Computed properties of Pt3CuSn6 (R-3m)

This crystal was built from Pt3AuSi6 (R-3m; itself a constructed crystal) by replacing Au by Cu, then replacing Si by Sn.

How was it computed?
Structure relaxed by r2SCAN in the program VASP. Relaxed separately: the machine-learned potential PET-OMat-S.

Computing times, on virtual CPUs of a shared Intel Xeon server
Method | k-points | One run
r2SCAN (VASP) | 8×8×8 | 5.5 min on 16 CPUs
SCAN+rVV10 (VASP) | 8×8×8 | 10 min on 12 CPUs
PET-OMat-S | n/a | under 1 s on 1 CPU
One run is the wall time to compute the 10-atom cell from scratch, at fixed geometry with those k-points, plus any analysis of its bands, orbitals and charges, which differs between methods.

The density of states is a broadened average over interpolated bands, and can be 20% or more from the value at the Fermi level itself.

Where are the atoms?
data_Pt3CuSn6
_symmetry_space_group_name_H-M 'R-3m'
_symmetry_Int_Tables_number 166
_cell_length_a 4.413
_cell_length_b 4.413
_cell_length_c 38.266
_cell_angle_alpha 90
_cell_angle_beta 90
_cell_angle_gamma 120
loop_
_atom_site_label
_atom_site_fract_x
_atom_site_fract_y
_atom_site_fract_z
Sn1 0 0 0.0757
Sn2 0 0 0.2
Sn3 0 0 0.3602
Pt1 0 0 0
Pt2 0 0 0.4328
Cu1 0 0 0.5

What does the calculation predict?
Method | Formation energy (eV/atom) | Volume per atom (Å³) | Bulk modulus (GPa) | Density of states at E_F (states/eV per atom)
r2SCAN | −0.385 | 21.52 | n/a | 0.31
PET-OMat-S | −0.400 | 22.12 | 88 | n/a

It has no band gap in r2SCAN.

What is known of its stability?
At 0 K, PET-OMat-S finds no imaginary vibration in a supercell of 40 atoms.